Relaxed structures from a DFT study of an adlayer of NH2 on Si/Ti-terminated C54-TiSi2(131) (axes a < b < c)

They can include metastable forms and reference structures, such as a clean host or a free molecule. Learned potentials proposed many of the starting structures, and made any amorphous part.

A slab (H32N16Si48Ti24), relaxed in rev-vdW-DF2 with the first 36 atoms held:
120
Lattice="11.2998 0 0 -0.3276 9.7828 0 0 0 25" pbc="T T F"
Ti 2.534 0.134 6.02
Si -0.004 1.211 6
Si 8.731 2.317 6.04
Ti 6.192 3.394 6.02
Si 3.653 4.472 6
Si 1.088 5.578 6.04
Ti 9.849 6.655 6.02
Si 7.311 7.733 6
Si 4.746 8.839 6.04
Si 6.667 0.95 6.575
Si 4.103 2.057 6.615
Ti 1.564 3.134 6.596
Si 10.325 4.211 6.575
Si 7.76 5.317 6.615
Ti 5.221 6.395 6.596
Si 2.682 7.472 6.575
Si 0.117 8.578 6.615
Ti 8.879 9.656 6.596
Si 4.083 0.167 8.302
Si 1.518 1.274 8.342
Ti 10.279 2.351 8.322
Si 7.74 3.428 8.302
Si 5.175 4.535 8.342
Ti 2.636 5.612 8.322
Si 0.098 6.689 8.302
Si 8.832 7.796 8.342
Ti 6.294 8.873 8.322
Si 8.189 1.013 8.918
Ti 5.651 2.09 8.898
Si 3.112 3.168 8.878
Si 0.547 4.274 8.918
Ti 9.308 5.351 8.898
Si 6.769 6.428 8.878
Si 4.204 7.535 8.918
Ti 1.666 8.612 8.898
Si 10.427 9.69 8.878
Ti 10.348 7.863 10.549
Si 0.5 2.421 10.57
Si 4.134 5.644 10.6
Si 7.846 8.906 10.601
Si 5.597 0.181 10.661
Ti 3.029 1.302 10.679
Si 9.262 3.477 10.653
Ti 6.694 4.563 10.654
Si 1.606 6.828 10.722
Si 0.595 9.781 11.145
Si 7.238 2.107 11.159
Si 10.818 5.514 11.155
Ti 9.719 1.043 11.297
Si 4.62 3.196 11.281
Si 8.272 6.503 11.287
Ti 5.757 7.489 11.252
Si 3.261 8.64 11.299
Ti 2.056 4.378 11.406
Si 4.651 1.186 12.682
Si 8.406 4.47 12.676
Ti 10.925 3.697 12.783
Si 0.264 8.075 12.797
Ti 7.053 0.273 12.899
Si 1.982 2.39 12.931
Si 5.671 5.503 12.94
Ti 3.348 6.876 13.126
Si 7.358 7.644 13.196
Si 11.194 1.278 13.431
Ti 6.21 3.004 13.546
Si 3.615 4.365 13.479
Si 9.225 9.137 13.481
Si 0.951 5.772 13.561
Ti 9.723 6.577 13.637
Ti 2.076 9.734 13.57
H 8.439 1.03 14.11
N 7.966 1.93 14.445
N 2.626 1.829 14.578
Si 9.385 3.011 14.606
N 6.241 4.854 14.62
N 0.522 4.348 14.69
H 3.58 2.094 14.823
N 1.951 6.65 14.801
N 7.786 7.002 14.814
N 5.889 9.57 14.889
H 5.547 7.027 15.048
N 4.548 7.239 15.004
Si 4.173 9.011 14.954
H 1.41 3.995 15.091
H 7.162 4.68 15.063
H 1.622 7.587 15.131
N 10.697 1.807 15.242
H 6.162 0.747 15.32
N 3.377 4.293 15.301
H 5.501 4.775 15.319
H 7.292 6.239 15.265
H 7.513 1.77 15.36
H 2.029 1.969 15.399
H -0.037 4.777 15.44
N 1.141 9.301 15.367
N 9.218 9.288 15.369
H 8.091 7.717 15.473
H 0.192 8.946 15.485
H 6.463 8.974 15.499
N 5.586 2.401 15.636
H 2.196 6.06 15.601
H 10.405 0.927 15.735
H 0.14 2.329 15.713
H 3.996 3.567 15.699
H 3.673 5.164 15.743
N 10.3 6.555 15.655
H 9.659 8.476 15.816
H 4.112 6.862 15.851
H 8.389 9.6 15.883
N 8.826 3.932 16.011
H -0.062 6.684 16.045
H 4.931 1.785 16.14
H 1.674 0.091 16.193
H 9.368 4.791 16.17
H 5.988 3.011 16.361
H 9.644 6.683 16.434
N 3.834 9.473 16.645
H 8.721 3.413 16.887
H 2.931 9.184 17.02
H 4.566 9.275 17.332

A slab (H32N16Si48Ti24), relaxed in rev-vdW-DF2 with the first 36 atoms held:
120
Lattice="11.2998 0 0 -0.3276 9.7828 0 0 0 25" pbc="T T F"
Ti 2.534 0.134 6.02
Si -0.004 1.211 6
Si 8.731 2.317 6.04
Ti 6.192 3.394 6.02
Si 3.653 4.472 6
Si 1.088 5.578 6.04
Ti 9.849 6.655 6.02
Si 7.311 7.733 6
Si 4.746 8.839 6.04
Si 6.667 0.95 6.575
Si 4.103 2.057 6.615
Ti 1.564 3.134 6.596
Si 10.325 4.211 6.575
Si 7.76 5.317 6.615
Ti 5.221 6.395 6.596
Si 2.682 7.472 6.575
Si 0.117 8.578 6.615
Ti 8.879 9.656 6.596
Si 4.083 0.167 8.302
Si 1.518 1.274 8.342
Ti 10.279 2.351 8.322
Si 7.74 3.428 8.302
Si 5.175 4.535 8.342
Ti 2.636 5.612 8.322
Si 0.098 6.689 8.302
Si 8.832 7.796 8.342
Ti 6.294 8.873 8.322
Si 8.189 1.013 8.918
Ti 5.651 2.09 8.898
Si 3.112 3.168 8.878
Si 0.547 4.274 8.918
Ti 9.308 5.351 8.898
Si 6.769 6.428 8.878
Si 4.204 7.535 8.918
Ti 1.666 8.612 8.898
Si 10.427 9.69 8.878
Si 5.57 0.242 10.623
Si 0.47 2.397 10.566
Si 4.143 5.669 10.615
Si 1.579 6.757 10.648
Ti 10.373 7.823 10.628
Si 7.812 8.901 10.6
Ti 3.055 1.355 10.691
Si 9.223 3.514 10.695
Ti 6.678 4.646 10.751
Si 3.201 8.634 11.113
Si 7.128 2.16 11.177
Ti 2.052 4.339 11.181
Si 10.905 5.353 11.233
Si 8.293 6.527 11.232
Si 0.603 9.759 11.216
Ti 5.7 7.596 11.257
Ti 9.683 1.062 11.397
Si 4.524 3.375 11.546
Si 4.734 1.23 12.741
Si 0.672 7.819 12.72
Ti 7.158 0.188 12.847
Si 8.257 4.598 12.836
Si 2.07 2.521 12.858
Ti 3.054 6.821 12.91
Si 9.35 8.715 12.854
Ti 10.787 3.468 13.031
Si 5.798 5.78 13.099
Ti 2.551 0.019 13.386
Si 0.201 0.995 13.477
Si 8.58 2.201 13.573
Ti 10.159 6.27 13.629
Si 4.628 8.72 13.555
Ti 6.162 3.135 13.784
Si 3.943 4.604 14.005
Si 7.93 7.574 14.404
N 10.155 9.523 14.415
N 2.741 3.266 14.485
N 6.535 6.576 14.543
N 10.335 4.552 14.76
N 0.1 2.167 14.852
N 7.301 9.162 14.895
H 9.827 0.321 14.971
H 2.017 3.8 15.006
N 2.407 7.003 15.037
H 5.827 7.165 15.025
H 3.159 2.561 15.116
H 9.436 4.244 15.122
H 10.697 8.937 15.063
H 2.465 8.012 15.227
H 4.71 1.349 15.29
H 0.961 2.471 15.296
H 8.265 0.006 15.394
N 2.47 0.3 15.402
N 8.672 1.865 15.422
N 5.437 2.063 15.38
N 4.77 8.641 15.419
H 11.049 4.351 15.462
H 6.894 5.221 15.455
Si 0.704 6.633 15.482
H 6.485 9.002 15.501
H 10.695 2.044 15.576
H 3.052 6.457 15.646
N 9.043 6.973 15.624
H 7.699 1.776 15.746
N 6.944 4.195 15.705
N 4.128 5.021 15.816
H 1.69 0.767 15.872
H 4.03 8.163 15.928
H 4.908 9.561 15.851
H 9.133 2.542 16.041
H 7.893 3.942 15.974
H 4.95 5.588 16.028
H 3.193 0.142 16.107
H 8.715 6.198 16.2
H 9.675 7.575 16.176
H 5.394 2.399 16.352
H 4.165 4.194 16.419
H 6.354 4.024 16.525
N 1.077 5.175 16.51
H 0.863 8.735 16.632
N 0.291 7.889 16.732
H 2.013 5.225 16.929
H 0.405 4.961 17.251
H 0.37 7.571 17.701

A slab (H32N16Si48Ti24), relaxed in rev-vdW-DF2 with the first 36 atoms held:
120
Lattice="11.2998 0 0 -0.3276 9.7828 0 0 0 25" pbc="T T F"
Ti 2.534 0.134 6.02
Si -0.004 1.211 6
Si 8.731 2.317 6.04
Ti 6.192 3.394 6.02
Si 3.653 4.472 6
Si 1.088 5.578 6.04
Ti 9.849 6.655 6.02
Si 7.311 7.733 6
Si 4.746 8.839 6.04
Si 6.667 0.95 6.575
Si 4.103 2.057 6.615
Ti 1.564 3.134 6.596
Si 10.325 4.211 6.575
Si 7.76 5.317 6.615
Ti 5.221 6.395 6.596
Si 2.682 7.472 6.575
Si 0.117 8.578 6.615
Ti 8.879 9.656 6.596
Si 4.083 0.167 8.302
Si 1.518 1.274 8.342
Ti 10.279 2.351 8.322
Si 7.74 3.428 8.302
Si 5.175 4.535 8.342
Ti 2.636 5.612 8.322
Si 0.098 6.689 8.302
Si 8.832 7.796 8.342
Ti 6.294 8.873 8.322
Si 8.189 1.013 8.918
Ti 5.651 2.09 8.898
Si 3.112 3.168 8.878
Si 0.547 4.274 8.918
Ti 9.308 5.351 8.898
Si 6.769 6.428 8.878
Si 4.204 7.535 8.918
Ti 1.666 8.612 8.898
Si 10.427 9.69 8.878
Si 0.475 2.413 10.544
Si 7.824 8.898 10.549
Si 5.578 0.232 10.615
Si 4.181 5.646 10.569
Si 1.575 6.74 10.622
Ti 10.347 7.814 10.632
Ti 3.038 1.334 10.704
Si 9.269 3.51 10.692
Ti 6.69 4.604 10.723
Si 3.183 8.636 11.126
Si 7.182 2.123 11.153
Ti 2.104 4.334 11.172
Si 8.256 6.533 11.239
Ti 9.706 1.054 11.321
Si 10.904 5.368 11.288
Ti 5.725 7.606 11.284
Si 0.557 9.764 11.266
Si 4.577 3.268 11.475
Si 0.666 7.777 12.655
Ti 7.167 0.164 12.79
Si 1.968 2.453 12.781
Si 8.315 4.591 12.752
Ti 3.056 6.719 12.826
Si 9.323 8.824 12.851
Si 4.749 1.206 13.046
Si 5.641 5.721 12.959
Ti 10.816 3.661 13.226
Si 0.066 1.113 13.448
Ti 2.135 9.74 13.416
Si 8.642 2.162 13.546
Si 4.57 8.661 13.479
Ti 6.287 3.243 13.598
Ti 10.106 6.335 13.739
Si 3.897 4.384 13.85
Si 7.51 7.783 14.086
N 2.759 2.994 14.379
N 10.156 9.56 14.418
N 6.336 6.468 14.54
N 5.224 1.818 14.805
H 3.136 2.206 14.926
N 0.124 2.27 14.903
Si 1.026 5.753 14.913
N 2.524 6.713 14.923
H 10.75 8.918 14.949
N 7.042 9.31 14.936
H 9.836 0.311 15.043
H 2.123 3.507 15.026
N 9.896 4.629 14.983
H 8.888 4.532 15.084
H 6.665 5.639 15.13
H 5.581 6.93 15.073
H 5.939 1.189 15.184
H 2.306 7.663 15.247
H 1.049 2.208 15.322
N 8.678 7.123 15.271
N 8.795 1.832 15.394
N 4.585 8.613 15.358
H 3.266 6.196 15.476
H 6.233 9.072 15.544
N 1.802 9.734 15.459
H 7.803 9.701 15.497
H 10.744 2.093 15.644
H 4.696 2.242 15.579
N 6.82 3.978 15.618
N 4.173 4.785 15.646
N -0.009 7.019 15.683
H 4.371 9.554 15.7
H 7.841 1.798 15.76
H 9.187 2.676 15.823
H 9.227 7.812 15.779
H 3.922 7.98 15.796
H 1.301 0.332 15.925
H 10.296 4.573 15.928
H 5.15 4.841 15.937
H 8.318 6.441 15.942
H 0.547 7.863 15.887
H 7.752 3.946 16.032
H 2.502 9.621 16.196
H 6.254 3.497 16.331
H 3.641 4.246 16.331
N 1.347 4.619 16.282
H 10.818 6.713 16.537
H 0.61 3.976 16.563
H 1.74 5.073 17.112

A slab (H32N16Si48Ti24), relaxed in rev-vdW-DF2 with the first 36 atoms held:
120
Lattice="11.2998 0 0 -0.3276 9.7828 0 0 0 25" pbc="T T F"
Ti 2.534 0.134 6.02
Si -0.004 1.211 6
Si 8.731 2.317 6.04
Ti 6.192 3.394 6.02
Si 3.653 4.472 6
Si 1.088 5.578 6.04
Ti 9.849 6.655 6.02
Si 7.311 7.733 6
Si 4.746 8.839 6.04
Si 6.667 0.95 6.575
Si 4.103 2.057 6.615
Ti 1.564 3.134 6.596
Si 10.325 4.211 6.575
Si 7.76 5.317 6.615
Ti 5.221 6.395 6.596
Si 2.682 7.472 6.575
Si 0.117 8.578 6.615
Ti 8.879 9.656 6.596
Si 4.083 0.167 8.302
Si 1.518 1.274 8.342
Ti 10.279 2.351 8.322
Si 7.74 3.428 8.302
Si 5.175 4.535 8.342
Ti 2.636 5.612 8.322
Si 0.098 6.689 8.302
Si 8.832 7.796 8.342
Ti 6.294 8.873 8.322
Si 8.189 1.013 8.918
Ti 5.651 2.09 8.898
Si 3.112 3.168 8.878
Si 0.547 4.274 8.918
Ti 9.308 5.351 8.898
Si 6.769 6.428 8.878
Si 4.204 7.535 8.918
Ti 1.666 8.612 8.898
Si 10.427 9.69 8.878
Si 0.515 2.42 10.561
Si 9.258 3.467 10.645
Ti 6.708 4.55 10.633
Si 4.147 5.653 10.597
Ti 10.346 7.878 10.572
Si 7.822 8.902 10.594
Si 5.573 0.201 10.66
Ti 3.041 1.306 10.697
Si 1.616 6.818 10.723
Si 10.82 5.517 11.138
Si 0.607 9.78 11.137
Si 7.243 2.092 11.156
Si 4.637 3.211 11.197
Ti 9.728 1.029 11.271
Si 8.274 6.481 11.255
Ti 5.729 7.515 11.349
Si 3.193 8.653 11.339
Ti 2.072 4.362 11.413
Si 4.641 1.277 12.724
Ti 10.898 3.689 12.744
Si 8.405 4.47 12.668
Si 0.326 8.07 12.806
Ti 7.078 0.245 12.899
Si 5.668 5.467 12.931
Si 1.951 2.413 12.984
Ti 3.312 6.796 13.023
Si 7.414 7.61 13.183
Si 9.287 9.099 13.331
Si 11.21 1.263 13.406
Si 3.665 4.267 13.504
Si 0.964 5.7 13.541
Ti 6.293 2.991 13.58
Ti 9.754 6.541 13.612
H 8.607 1.217 13.73
Ti 2.399 0.001 13.758
Si 4.701 8.877 14.106
N 8.043 1.906 14.343
Si 9.426 3.032 14.613
N 6.219 4.857 14.641
N 2.353 2.041 14.738
N 0.45 4.327 14.687
N 1.931 6.644 14.741
N 7.848 6.938 14.781
N 4.553 7.251 14.874
N 6.222 9.5 14.935
H 1.177 3.692 15.035
H 5.418 6.728 15.024
H 3.292 2.181 15.1
H 7.14 4.641 15.071
H 1.54 7.561 15.067
H 7.806 1.419 15.215
N 10.658 1.787 15.235
H 7.287 6.189 15.177
N 9.289 9.239 15.216
N 3.593 4.372 15.345
H 5.475 4.627 15.31
N 3.595 9.672 15.304
H 1.795 1.454 15.379
H -0.07 4.785 15.45
H 6.235 0.574 15.464
H 2.263 6.1 15.539
H 8.124 7.603 15.497
N 1.061 9.248 15.503
H 4.373 0.761 15.637
H 10.298 0.866 15.627
N 5.741 2.312 15.576
N 10.331 6.519 15.648
H 9.713 8.385 15.605
H 6.561 8.772 15.567
H 0.059 9.124 15.621
H 8.362 9.398 15.619
H 3.747 5.309 15.716
H 0.114 2.189 15.792
H 4.034 7.28 15.757
H 4.926 2.853 15.896
H 2.827 3.932 15.851
N 8.825 3.912 16.022
H -0.035 6.72 16.017
H 3.355 9.113 16.128
H 6.476 2.62 16.229
H 9.342 4.786 16.185
H 9.679 6.669 16.427
H 1.459 9.389 16.441
H 8.764 3.381 16.894
